Relaxed point defects in NiPd4Pt2 (I4/mmm)

Each is one defect in a periodic cell, named by the atoms that it adds and removes. Nearby atoms may have rearranged, and its site needn't be the most stable one. Unless it was free, the lattice is the bulk crystal's, which may come from another functional.

One interstitial H atom (HNi9Pd36Pt18, net moment 29.8 μB), relaxed in r2SCAN with the lattice free:
64
Lattice="-8.2268 0 0 4.1134 4.1134 13.5184 16.4537 16.4537 27.0369" pbc="T T T"
Pd -2.742 2.753 7.755
Pd 0.001 2.753 7.755
Pd 2.743 2.753 7.755
Pd -1.37 4.116 9.764
Pd 1.375 4.122 9.76
Pd 4.112 4.122 9.76
Pt 0.003 5.494 11.792
Pt 2.743 5.494 11.792
Pt 5.484 5.494 11.792
Ni -1.37 4.124 13.525
Ni 1.374 4.123 13.527
Ni 4.113 4.123 13.527
Ni 1.373 6.867 13.525
Ni 4.114 6.867 13.525
Ni 6.857 6.867 13.524
Pt 0 5.496 15.258
Pt 2.743 5.496 15.26
Pt 5.486 5.496 15.258
Pt 2.743 8.237 15.26
Pt 5.486 8.237 15.258
Pt 8.227 8.237 15.258
Pd 1.37 6.867 17.287
Pd 4.116 6.867 17.287
Pd 6.857 6.867 17.286
Pd 4.117 9.606 17.287
Pd 6.857 9.607 17.287
Pd 9.596 9.606 17.287
Pd 2.743 8.23 19.281
Pd 5.488 8.235 19.285
Pd 8.225 8.235 19.285
Pd 5.494 10.98 19.281
Pd 8.22 10.98 19.281
Pd 10.97 10.98 19.259
H 10.97 10.98 21.219
Pd 4.129 9.595 21.277
Pd 6.857 9.609 21.274
Pd 9.585 9.595 21.277
Pd 6.857 12.352 21.274
Pd 9.585 12.366 21.277
Pd 12.356 12.366 21.277
Pd 5.494 10.98 23.283
Pd 8.219 10.98 23.283
Pd 10.97 10.98 23.301
Pd 8.225 13.725 23.278
Pd 10.97 13.731 23.283
Pd 13.715 13.725 23.278
Pt 6.857 12.353 25.311
Pt 9.597 12.353 25.31
Pt 12.343 12.353 25.31
Pt 9.597 15.094 25.311
Pt 12.343 15.094 25.311
Pt 15.084 15.094 25.311
Ni 8.226 13.724 27.046
Ni 10.97 13.723 27.043
Ni 13.714 13.724 27.046
Pt 9.599 15.094 28.779
Pt 12.341 15.094 28.779
Pt 15.084 15.094 28.783
Pd 10.97 16.467 30.806
Pd 13.709 16.468 30.805
Pd 16.458 16.468 30.805
Pd 12.339 17.838 32.804
Pd 15.084 17.844 32.799
Pd 17.828 17.838 32.804
